Relaxed structures: amorphous Hf43La29Al28 oxynitride with 44% N

A learned potential made each cell by melting and quenching, and DFT then relaxed it at 0 K.

A cell of the glass, with its volume free (Al12Hf18La12N26O33), relaxed in r2SCAN+rVV10:
101
Lattice="11.2357 0 0 0 11.2357 0 0 0 11.2357" pbc="T T T"
Al 1.736 1.385 0.191
Hf 0.842 7.531 0.195
O 8.569 6.82 0.448
N 6.407 3.086 0.514
N 5.971 11.143 0.579
O 4.929 7.539 0.664
N 3.237 0.581 0.852
La 7.982 1.06 0.86
Hf 9.955 5.303 1.026
O 0.244 9.395 0.997
Al 3.421 8.287 1.162
Hf 6.667 6.409 1.278
O 0.524 1.541 1.531
La 9.174 8.722 1.794
O 10.859 7.039 1.96
O 2.079 7.388 1.993
O 8.033 4.98 2.136
O 6.954 8.201 2.267
Hf 4.848 0.093 2.359
O 3.736 9.432 2.424
Hf 6.324 3.466 2.511
La 1.461 10.813 2.486
O 9.544 10.901 2.549
N 10.578 4.277 2.604
N 5.502 5.381 2.694
La 3.068 5.206 2.751
O 8.058 2.367 3.058
N 5.216 1.937 3.229
Hf 0.344 2.637 3.289
Al 0.762 7.492 3.354
N 2.168 3.283 3.528
Hf 8.935 4.186 3.857
Al 6.819 8.961 3.935
N 6.241 10.727 3.94
N 0.686 9.246 4.088
O 3.187 11.074 4.263
N 8.672 8.756 4.412
Hf 9.949 10.453 4.422
O 2.28 7.129 4.55
Hf 3.539 8.751 4.467
N 0.351 0.891 4.659
Hf 7.001 1.27 4.705
Hf 5.892 5.926 4.708
O 10.955 6.804 4.663
N 5.41 7.961 4.757
O 6.841 3.644 4.86
La 3.652 2.391 4.956
O 10.314 3.257 4.995
O 4.116 5.011 4.952
N 8.214 5.746 5.164
Al 9.296 7.213 5.216
N 8.754 0.544 5.402
Hf 1.722 10.968 5.808
Hf 0.711 8.14 6.028
Hf 10.285 1.687 6.225
N 2.927 9.225 6.362
N 0.13 10.013 6.749
Hf 7.605 4.585 6.813
O 5.906 5.804 6.839
N 6.215 1.363 6.899
O 10.012 7.557 6.864
La 3.323 5.806 7.034
O 2.672 0.882 7.109
O 8.726 2.939 7.122
La 5.306 10.24 7.061
O 3.738 3.34 7.162
O 1.414 7.152 7.644
O 0.34 2.26 7.73
Al 7.831 1.569 7.88
O 9.351 0.628 7.976
Al 5.132 2.477 7.967
La 9.365 9.554 8.029
O 7.056 9.398 8.239
Hf 2.271 2.515 8.402
O 1.817 4.611 8.54
La 10.763 5.914 8.474
N 8.22 5.501 8.554
N 5.995 3.905 8.708
Al 6.115 5.853 8.704
La 2.281 9.409 8.842
O 4.6 6.865 8.852
N 4.489 10.267 9.353
N 4.166 1.976 9.508
O 7.914 2.053 9.611
La 10.422 1.894 9.741
O 11.118 8.597 9.799
Hf 7.675 4.115 10.114
O 0.87 0.086 10.279
N 1.422 2.753 10.316
Al 1.715 4.552 10.397
La 6.215 9.213 10.377
Al 4.436 0.453 10.627
Hf 4.85 3.681 10.586
N 6.138 5.643 10.614
Al 4.108 6.572 10.563
N 2.694 7.963 10.726
O 9.277 10.623 10.722
N 0.273 5.681 10.774
Al 10.94 10.114 10.757
O 9.448 3.741 11.003
N 3.326 4.995 11.179

A cell of the glass, with its volume free (Al12Hf18La12N26O33), relaxed in r2SCAN+rVV10:
101
Lattice="11.2683 0 0 0 11.2683 0 0 0 11.2683" pbc="T T T"
N 1.947 9.543 0.042
N 4.395 6.981 0.358
La 10.972 10.452 0.397
Hf 9.621 2.373 0.524
Al 5.596 11.229 0.603
O 0.177 1.473 0.922
N 2.692 3.337 1.013
N 3.988 0.525 1.235
O 8.883 6.021 1.211
Hf 7.903 9.267 1.155
N 5.551 3.437 1.312
La 6.465 5.82 1.543
Al 2.843 10.414 1.471
La 1.068 5.03 1.706
O 2.053 7.113 1.75
Al 4.078 2.321 1.765
O 10.325 3.764 1.926
O 6.802 10.832 1.998
O 8.692 1.512 2.06
Al 3.781 7.382 2.053
N 9.574 9.679 2.317
O 7.175 7.989 2.418
O 3.58 9.088 2.464
O 1.394 10.802 2.453
Al 9.409 5.074 2.627
La 0.814 8.708 3.116
La 6.823 2.501 3.209
O 4.768 6.566 3.215
La 1.127 1.881 3.272
O 10.664 6.181 3.263
O 4.27 2.186 3.571
N 7.844 4.926 3.56
Hf 8.896 11.212 3.612
La 5.582 9.548 3.744
O 2.169 4.849 3.87
O 10.552 0.773 4.228
La 8.875 7.623 4.312
O 0.032 3.246 4.89
La 4.247 5.035 4.874
N 7.129 0.117 4.977
O 4.186 10.75 5.014
Al 3.905 1.222 5.052
O 0.329 8.025 5.137
O 9.227 9.796 5.075
O 2.177 1.364 5.179
N 8.469 2.471 5.195
O 6.07 3.607 5.279
Al 10.191 2.036 5.454
La 0.566 5.409 5.474
Hf 7.942 4.352 5.581
N 6.742 8.371 5.574
O 9.482 5.696 5.929
Hf 6.716 1.702 6.394
Hf 7.787 9.922 6.448
N 4.551 1.848 6.72
N 4.319 6.597 6.791
Al 6.057 7.236 6.903
O 10.692 1.421 7.023
Hf 0.409 8.58 7.073
O 2.05 9.793 7.246
La 4.431 9.952 7.192
La 1.85 2.076 7.323
O 7.292 5.95 7.335
N 9.486 8.185 7.297
O 0.887 4.121 7.534
Al 9.074 6.466 7.474
O 7.587 3.271 7.599
N 1.159 6.86 7.707
N 6.515 0.289 7.884
Al 3.039 6.818 8.114
O 6.249 8.479 8.205
O 8.798 10.492 8.231
Hf 10.474 0.445 8.719
Hf 4.847 1.762 8.838
Al 9.558 9.02 8.908
O 3.742 0.06 8.955
N 9.561 5.579 9.013
N 11.243 9.72 8.962
Hf 7.462 4.624 9.066
Hf 0.556 5.277 9.087
N 3.522 8.319 9.237
Hf 2.062 10.212 9.324
N 1.06 0.804 9.461
N 3.119 2.757 9.492
N 5.652 3.83 9.66
N 2.593 5.672 9.71
Hf 7.407 11.114 9.688
Hf 5.549 7.993 10.077
O 7.046 6.47 10.321
N 9.278 0.757 10.405
O 0.205 3.683 10.523
N 6.172 1.198 10.593
Hf 3.852 4.285 10.599
N 9.036 8.724 10.661
Hf 1.559 2.27 10.825
Hf 9.446 6.708 10.75
O 8.118 3.554 10.873
O 0.232 6.655 10.893
Hf 2.449 7.475 10.862
N 6.258 9.71 10.924
Al 6.448 2.91 11.082

A cell of the glass, with its volume free (Al11Hf18La13N26O33), relaxed in r2SCAN+rVV10:
101
Lattice="11.4191 0 0 0 11.4191 0 0 0 11.4191" pbc="T T T"
Hf 4.027 5.741 0.076
N 9.226 2.206 0.452
N 5.722 9.235 0.469
Hf 7.66 0.891 0.56
La 7.656 5.53 0.602
Al 10.344 3.645 0.853
Hf 1.712 3.495 1.029
N 3.543 7.694 1.054
O 8.59 10.629 1.214
N 9.876 5.334 1.315
La 10.818 7.422 1.373
O 2.799 2.072 1.625
O 5.522 5.894 1.588
N 7.837 7.881 1.565
O 2.744 5.135 1.735
Hf 4.841 10.96 1.773
N 6.132 1.089 1.937
La 10.775 0.609 1.998
Hf 5.673 7.912 2.055
N 0.069 3.064 2.202
Al 2.774 6.759 2.486
O 10.861 9.56 2.503
O 7.59 3.908 2.804
O 1.187 7.263 3.033
O 5.799 9.672 3.077
La 8.402 9.376 3.324
La 1.706 9.655 3.312
O 3.576 11.103 3.278
O 8.765 1.003 3.516
Hf 6.927 2.205 3.475
La 9.941 4.459 3.641
O 4.053 7.22 3.644
O 0.775 0.29 3.932
La 2.995 1.981 3.94
La 5.671 5.322 3.943
O 9.716 6.913 3.954
N 6.837 7.39 4.239
O 5.252 3.027 4.25
O 2.168 3.956 4.857
Al 8.302 6.734 5.12
La 5.19 8.707 5.222
O 8.048 4.981 5.374
Hf 8.967 0.904 5.506
La 11.375 7.353 5.641
N 1.348 9.453 5.643
N 7.14 1.907 5.678
N 7.178 10.274 5.682
O 11.072 5.009 5.816
N 10.463 2.205 5.939
Hf 0.465 11.346 5.951
O 1.834 1.558 6.107
Hf 0.905 3.432 6.208
O 5.071 5.178 6.219
Hf 5.851 0.308 6.28
N 9.945 10.631 6.325
O 4.34 1.845 6.446
Hf 5.673 3.332 6.604
N 9.071 7.593 6.583
Al 8.526 9.406 6.644
O 3.914 10.781 6.7
O 3.874 8.028 6.973
La 9.14 4.003 7.157
Al 2.996 0.85 7.289
Hf 2.391 9.329 7.436
La 3.486 5.995 7.743
O 1.275 7.484 7.868
N 1.335 11.175 7.921
N 6.381 0.569 8.136
N 1.597 4.054 8.1
N 7.094 3.434 8.204
O 4.464 3.775 8.45
N 8.193 9.357 8.467
O 10.054 5.522 8.819
Hf 9.09 7.46 8.819
Al 6.758 10.318 8.825
La 10.238 10.683 8.943
O 9.299 1.697 9.034
Al 7.505 1.756 8.992
N 3.255 1.366 9.109
Al 2.911 3.183 9.127
O 5.062 9.919 9.228
Al 5.875 3.71 9.525
Hf 0.407 4.959 9.557
Al 0.864 7.961 9.591
N 2.122 9.285 9.738
N 10.53 8.453 9.798
O 4.038 6.948 9.87
Hf 4.961 0.477 9.999
Hf 1.894 11.33 10.043
O 7.794 7.265 10.311
Al 10.426 1.919 10.447
O 6.254 2.161 10.383
N 7.188 11.146 10.435
O 2.851 4.149 10.65
O 1.032 6.515 10.624
O 5.71 4.913 10.701
N 0.062 0.424 10.764
N 0.069 3.432 10.79
Hf 3.944 8.849 10.753
Hf 7.652 9.108 11.36
N 3.674 11.041 11.371

A cell of the glass, with its volume free (Al12Hf18La12N26O33), relaxed in r2SCAN+rVV10:
101
Lattice="11.3172 0 0 0 11.3172 0 0 0 11.3172" pbc="T T T"
O 6.134 6.325 0.004
La 1.934 0.814 0.105
O 10.666 9.054 0.159
Al 10.269 2.136 0.521
N 0.398 3.328 0.52
La 1.211 7.553 0.538
La 7.968 7.584 0.677
O 10.119 6.069 1.028
Hf 4.67 5.572 1.14
O 5.759 9.506 1.137
O 7.723 0.324 1.242
La 6.988 2.668 1.306
Al 4.143 8.801 1.466
N 2.547 5.276 1.566
O 2.754 2.14 1.817
La 9.878 10.677 1.855
O 9.944 1.804 2.251
O 5.541 4.309 2.301
O 8.159 9.231 2.408
O 7.839 5.709 2.451
N 4.434 7.155 2.542
N 5.335 1.035 2.572
N 3.111 9.931 2.619
Al 9.568 5.72 2.72
Hf 6.539 10.687 2.678
La 1.144 3.356 2.955
Hf 3.355 0.614 3.083
Al 2.809 6.255 3.098
O 1.591 7.536 3.175
O 10.24 4.246 3.446
O 1.263 0.973 3.621
N 7.559 2.988 3.626
Al 9.37 2.644 3.76
O 9.817 7.062 3.835
Hf 6.729 4.815 3.954
Al 5.221 7.823 4.043
Al 2.363 8.946 3.994
O 10.245 10.146 4.125
O 5.918 9.397 4.209
O 7.328 0.264 4.395
Hf 5.851 1.885 4.429
O 2.381 5.182 4.457
O 6.528 6.843 4.731
La 8.394 8.957 4.795
Hf 0.061 0.234 4.979
N 3.871 0.901 5.025
O 3.681 8.001 4.97
N 5.129 3.877 5.063
N 9.933 1.631 5.212
La 0.21 6.873 5.216
O 1.27 9.273 5.346
Hf 3.335 4.277 6.078
N 7.554 4.725 6.22
Hf 8.245 0.967 6.403
Al 2.643 1.21 6.413
O 2.062 2.868 6.362
Al 7.101 6.488 6.398
N 6.395 1.723 6.456
La 5.173 10.769 6.478
Al 6.161 3.526 6.645
O 10.838 5.139 6.634
N 1.058 0.293 6.793
Hf 3.708 7.49 6.927
N 7.63 10.381 6.92
N 8.497 7.564 6.973
N 2.734 5.758 7.405
N 5.677 7.213 7.405
Hf 9.181 4.421 7.597
N 0.36 7.636 7.65
Hf 1.147 9.631 7.606
N 3.158 9.186 7.727
O 3.774 0.982 7.771
O 4.814 3.707 7.828
N 8.918 2.299 8
Hf 7.016 8.802 8.109
Hf 0.806 5.703 8.24
La 11.263 1.675 8.477
Hf 9.75 7.921 8.526
O 10.481 9.915 8.566
O 11.047 3.901 8.854
O 5.478 9.852 8.876
O 7.568 4.459 8.972
La 5.561 5.526 9.236
O 9.813 6.01 9.208
Hf 4.308 2.032 9.345
Al 7.96 2.808 9.535
Hf 3.496 9.75 9.735
N 1.509 10.287 9.7
O 2.402 2.517 9.838
N 8.087 8.606 9.776
O 6.405 2.043 10
Al 11.044 10.264 10.22
N 1.108 5.699 10.315
N 4.157 0.331 10.512
La 6.52 10.967 10.622
O 4.267 4.272 10.807
Hf 10.432 4.731 10.799
N 10.757 0.591 10.975
N 8.964 3.184 11.056
Hf 2.154 4.199 11.155
N 3.363 8.317 11.194

A cell of the glass, with its volume free (Al12Hf18La12N26O33), relaxed in r2SCAN+rVV10:
101
Lattice="11.2144 0 0 0 11.2144 0 0 0 11.2144" pbc="T T T"
O 9.156 6.74 0.152
O 1.974 0.027 0.307
N 6.195 7.738 0.269
La 2.448 5.239 0.39
N 11.207 9.335 0.377
O 5.753 2.334 0.9
O 10.785 3.675 0.897
O 8.348 1.735 0.964
La 6.159 5.403 1.175
N 0.481 6.293 1.631
O 8.468 4.517 1.812
Hf 6.38 8.906 1.915
Hf 0.68 10.464 1.91
N 11.122 1.068 2.026
O 7.879 10.186 2.002
O 5.115 10.58 2.053
O 3.912 5.924 2.213
Al 0.279 4.593 2.345
Hf 9.655 2.378 2.382
O 1.916 3.893 2.562
La 6.62 1.069 2.802
Al 0.192 7.379 3.056
N 7.476 7.498 3.143
O 4.681 8.322 3.315
Al 3.331 7.07 3.433
N 10.865 9.161 3.396
N 2.128 10.554 3.486
N 10.398 3.89 3.646
Hf 8.601 5.321 3.652
La 1.645 1.832 3.751
La 4.118 4.034 3.821
O 1.79 7.731 3.834
O 4.221 1.254 3.9
N 6.417 4.839 3.937
Hf 4.094 10.452 3.88
N 8.687 1.703 4.131
N 10.139 6.638 4.13
Hf 9.015 8.538 4.274
Hf 5.896 6.902 4.372
Al 1.17 9.324 4.488
O 6.426 10.527 4.718
N 3.913 6.169 4.917
Hf 9.893 2.998 5.52
Al 6.764 3.948 5.647
O 9.143 10.145 5.615
N 0.57 2.166 5.709
O 6.39 2.197 5.699
O 3.167 3.119 5.693
Hf 7.991 0.575 5.766
N 8.499 4.712 5.755
Al 10.147 6.133 5.932
N 4.057 10.183 6.001
N 8.763 7.472 6.094
N 5.973 7.762 6.179
O 1.229 9.58 6.215
Al 5.833 9.617 6.21
La 4.375 1.309 6.624
Hf 1.626 3.6 6.914
O 10.848 4.493 6.88
Hf 4.328 6.379 6.882
O 0.21 6.888 6.93
N 9.213 1.62 7.008
N 5.816 4.857 6.98
Hf 7.447 6.289 7.165
Al 2.795 9.469 7.176
La 0.44 0.504 7.371
O 6.623 10.834 7.379
La 9.944 8.788 7.615
O 2.844 5.162 7.806
N 3.36 7.895 8.003
N 1.753 2.264 8.288
Al 10.31 5.039 8.526
Hf 1.502 6.858 8.514
O 2.308 10.603 8.471
N 8.841 6.168 8.689
Al 9.256 1.973 8.776
O 6.132 7.094 8.755
O 5.091 1.426 8.912
Al 6.521 0.366 9.01
N 0.436 8.489 9.12
La 4.765 3.837 9.197
O 9.839 3.515 9.389
O 10.403 0.804 9.51
O 7.705 1.634 9.519
O 8.517 9.11 9.52
N 0.325 5.587 9.792
Hf 7.707 7.413 10.014
Hf 4.395 7.707 10.031
Hf 1.84 9.541 10.223
O 3.95 9.591 10.435
La 0.944 2.154 10.641
N 7.282 4.267 10.631
O 4.52 5.633 10.565
N 2.355 7.461 10.645
O 6.502 10.89 10.603
O 3.108 3.016 10.808
Al 7.188 2.494 11.074
Hf 9.249 4.72 11.075
Hf 11.165 7.35 11.076
La 4.301 0.568 11.177
La 8.982 10.72 11.174

A cell of the glass, with its volume free (Al12Hf18La12N26O33), relaxed in r2SCAN+rVV10:
101
Lattice="11.2616 0 0 0 11.2616 0 0 0 11.2616" pbc="T T T"
N 0.25 7.061 0.059
Hf 7.634 7.748 0.434
O 6.803 9.503 0.516
O 8.556 5.869 1.042
Hf 2.942 0.13 1.145
O 3.4 7.393 1.198
O 4.905 0.41 1.347
Hf 4.686 2.636 1.345
O 9.371 8.507 1.304
O 10.683 0.015 1.441
N 2.601 2.15 1.388
N 7.233 3.176 1.513
Hf 6.515 5.21 1.456
La 1.97 5.328 1.471
N 4.514 4.626 1.583
O 1.846 9.815 1.755
La 8.379 10.686 1.945
O 10.89 4.877 1.969
Hf 10.408 6.829 2.223
O 6.758 7.185 2.194
O 0.988 7.276 2.8
Hf 2.894 8.348 2.887
Al 2.201 2.22 3.284
O 2.976 0.518 3.414
Hf 7.078 2.792 3.536
N 4.635 9.418 3.528
Hf 5.051 0.107 3.565
O 7.092 0.646 3.568
N 4.967 2.52 3.596
La 0.453 10.637 3.601
Hf 4.367 4.866 3.725
N 6.579 4.955 3.669
Al 7.536 6.572 3.653
N 2.32 4.062 3.794
N 9.364 6.517 3.951
O 9.611 9.713 3.98
N 0.625 1.715 4.13
La 10.435 3.798 4.119
N 3.797 6.804 4.065
Al 5.267 8.055 4.625
N 2.004 9.07 4.882
N 7.059 7.739 4.987
N 8.387 2.935 5.093
Hf 9.058 8.218 5.187
Al 2.781 7.495 5.526
N 5.003 0.31 5.619
O 4.29 4.515 5.734
Hf 4.536 2.332 5.757
Hf 2.121 4.337 5.818
Al 1.078 1.357 5.896
Hf 3.433 10.198 6.044
La 7.57 0.638 6.216
La 6.97 4.92 6.216
N 0.026 4.344 6.286
N 4.341 8.239 6.256
N 2.542 2.41 6.396
O 1.789 6.378 6.414
O 10.679 0.993 6.551
O 8.762 9.703 6.694
N 6.111 2.871 6.899
Al 0.087 6.065 7.03
N 9.987 7.36 7.038
N 1.856 11.253 6.987
La 11.133 10.069 7.54
La 10.137 2.708 7.854
N 6.628 6.735 7.922
Hf 5.175 8.237 8.086
O 3.882 9.969 8.079
Hf 8.347 8.203 8.17
O 8.327 1.076 8.364
Hf 2.667 1.451 8.41
O 4.669 1.167 8.549
O 6.656 9.489 8.455
Hf 5.329 3.023 8.817
N 3.461 3.583 8.814
O 0.69 5.669 8.758
O 1.026 2.616 8.934
O 1.427 8.648 9.226
Al 1.931 4.33 9.437
O 7.171 4.145 9.451
Al 6.921 5.911 9.51
O 9.284 9.499 9.466
Al 2.88 9.648 9.46
Al 9.025 0.028 9.621
O 10.789 0.275 9.571
O 8.418 6.926 9.87
Al 1.345 6.973 9.867
O 4.171 8.439 9.964
O 2.84 6.04 10.18
La 5.784 10.965 10.27
O 9.652 2.982 10.377
N 2.572 11.234 10.366
La 10.134 5.289 10.68
O 5.651 2.271 10.753
Hf 7.739 2.54 10.918
N 8.015 0.569 11.05
O 1.048 4.131 10.966
N 5.972 6.413 10.974
Al 4.206 6.953 10.99
La 0.326 1.872 11.2
La 11.241 9.434 11.255
